Relaxed structures: I41/amd Sn(100) on I4/mmm La2BiO2(103)

6 cells of Sn(100) on 3 of La2BiO2(103), with [013] along [3-3-1]; the film is strained by +4.3% and −2.4% in the plane and −0.6% along its normal. The learned potential PET-MAD placed the film on the substrate, for up to three pairs of terminations. DFT then relaxed up to 6 Å on each side of the interface, with the rest of the substrate held and the rest of the film rigid, and the same atoms of each slab alone.

The interface (Bi12La24O24Sn48), relaxed in r2SCAN+rVV10:
108
Lattice="-6.0867 -9.325 0 6.0867 -9.325 0 0 0 35.84" pbc="T T F"
O -0.004 -14.878 7.104
O -2.033 -5.553 7.104
O 2.025 -5.553 7.104
La -2.035 -13.939 7.759
La 2.023 -13.939 7.759
La -0.006 -4.614 7.759
La -0.007 -17.045 7.981
La -2.036 -7.72 7.981
La 2.022 -7.72 7.981
Bi -4.066 -10.978 8.178
Bi -0.008 -10.978 8.178
Bi 4.05 -10.978 8.178
O -4.062 -6.809 8.639
O -0.005 -6.809 8.639
O 4.053 -6.809 8.639
O -0.002 -17.256 10.252
O -2.031 -7.931 10.252
O 2.027 -7.931 10.252
Bi -0.006 -13.164 10.742
Bi -2.035 -3.839 10.742
Bi 2.023 -3.839 10.742
La -2.034 -10.209 11.019
La 2.024 -10.209 11.019
La -0.005 -0.884 11.019
La -4.063 -7.027 11.079
La -0.005 -7.027 11.079
La 4.053 -7.027 11.079
O -4.06 -9.249 11.791
O -0.002 -9.249 11.791
O 4.056 -9.249 11.791
O -2.033 -10.652 13.32
O 2.037 -10.629 13.344
O -0.011 -1.292 13.347
Bi 0 -15.911 13.961
La -2.034 -12.942 13.987
La 2.031 -12.905 14.029
Bi -1.997 -6.56 13.987
Bi 1.975 -6.594 13.992
La -0.019 -3.56 14.043
La -4.044 -9.708 14.126
La -0.01 -9.728 14.109
La 4.056 -9.659 14.114
O -4.062 -12.007 14.826
O -0.003 -12.04 14.815
O 4.04 -11.924 14.876
O -2.043 -13.453 16.293
O 2.057 -13.35 16.38
O -0.058 -3.984 16.399
La 4.033 -6.388 17.01
La -4.063 -6.311 16.986
La -0.053 -12.613 17.146
Bi -5.946 -9.388 17.126
Bi -1.769 -9.375 17.142
La -0.028 -6.25 17.061
La 2.062 -3.235 17.14
La 4.037 -12.379 17.17
Bi 1.417 -9.418 17.415
O 0.001 -14.892 17.58
O 2.004 -5.515 17.613
O -2.069 -5.327 17.971
Sn 0.761 -17.314 19.882
Sn -2.141 -11.105 19.876
Sn 0.725 -1.601 19.951
Sn 0.965 -10.98 20.242
Sn -2.121 -5.084 20.171
Sn 0.963 -7.912 20.305
Sn -2.129 -14.101 20.372
Sn -2.155 -8.166 20.359
Sn 3.909 -11.341 20.562
Sn 0.924 -14.233 20.675
Sn 3.932 -7.884 20.656
Sn 0.904 -4.769 20.66
Sn -2.121 -12.403 22.931
Sn -5.176 -9.565 23.026
Sn 0.905 -9.542 23.148
Sn 0.918 -15.842 23.253
Sn 0.908 -12.642 23.348
Sn 3.958 -12.447 23.288
Sn 3.97 -9.335 23.346
Sn -2.142 -9.228 23.257
Sn 0.894 -6.46 23.315
Sn 3.955 -6.195 23.311
Sn 0.924 -3.299 23.33
Sn -2.14 -6.175 23.399
Sn 0.913 -17.041 26.174
Sn -2.134 -14.173 26.175
Sn 0.913 -13.933 26.174
Sn -2.134 -11.065 26.175
Sn 3.953 -11.065 26.175
Sn 0.913 -10.824 26.174
Sn -2.134 -7.957 26.175
Sn 3.953 -7.957 26.175
Sn 0.913 -7.716 26.174
Sn -2.134 -4.848 26.175
Sn 0.913 -4.608 26.174
Sn 0.913 -1.499 26.174
Sn 0.906 -15.628 28.919
Sn -2.14 -12.483 28.919
Sn 0.906 -12.52 28.919
Sn 3.947 -12.483 28.919
Sn -5.181 -9.411 28.919
Sn -2.14 -9.375 28.919
Sn 0.906 -9.411 28.919
Sn 3.947 -9.375 28.919
Sn -2.14 -6.266 28.919
Sn 0.906 -6.303 28.919
Sn 3.947 -6.266 28.919
Sn 0.906 -3.195 28.919

The strained slab of I41/amd Sn(100) alone (Sn48), relaxed in r2SCAN+rVV10:
48
Lattice="-6.0867 -9.325 0 6.0867 -9.325 0 0 0 21.6" pbc="T T F"
Sn 0.967 -17.146 6.666
Sn -2.078 -14.17 6.666
Sn 0.967 -14.035 6.667
Sn -2.078 -11.06 6.67
Sn 4.009 -11.06 6.668
Sn 0.966 -10.927 6.663
Sn -2.078 -7.95 6.666
Sn 4.009 -7.951 6.664
Sn 0.967 -7.82 6.666
Sn -2.078 -4.845 6.666
Sn 0.967 -4.71 6.666
Sn 0.967 -1.603 6.663
Sn 0.967 -15.76 9.423
Sn 0.968 -12.651 9.421
Sn -2.076 -12.446 9.423
Sn 4.01 -12.446 9.422
Sn -5.119 -9.544 9.421
Sn 0.968 -9.544 9.421
Sn -2.077 -9.337 9.422
Sn 4.01 -9.336 9.421
Sn 0.967 -6.435 9.422
Sn -2.077 -6.229 9.421
Sn 4.01 -6.229 9.421
Sn 0.968 -3.326 9.421
Sn 0.968 -17.099 12.285
Sn -2.079 -14.231 12.287
Sn 0.968 -13.99 12.285
Sn -2.079 -11.123 12.287
Sn 4.008 -11.123 12.287
Sn 0.968 -10.882 12.285
Sn -2.079 -8.014 12.287
Sn 4.008 -8.014 12.287
Sn 0.968 -7.774 12.285
Sn -2.079 -4.906 12.287
Sn 0.968 -4.665 12.285
Sn 0.968 -1.557 12.285
Sn 0.961 -15.686 15.031
Sn 0.961 -12.577 15.031
Sn -2.085 -12.541 15.031
Sn -5.126 -9.469 15.031
Sn 0.961 -9.469 15.031
Sn -2.085 -9.432 15.031
Sn 4.002 -9.432 15.031
Sn 0.961 -6.36 15.031
Sn -2.085 -6.324 15.031
Sn 4.002 -6.324 15.031
Sn 0.961 -3.252 15.031
Sn -2.085 -3.216 15.031
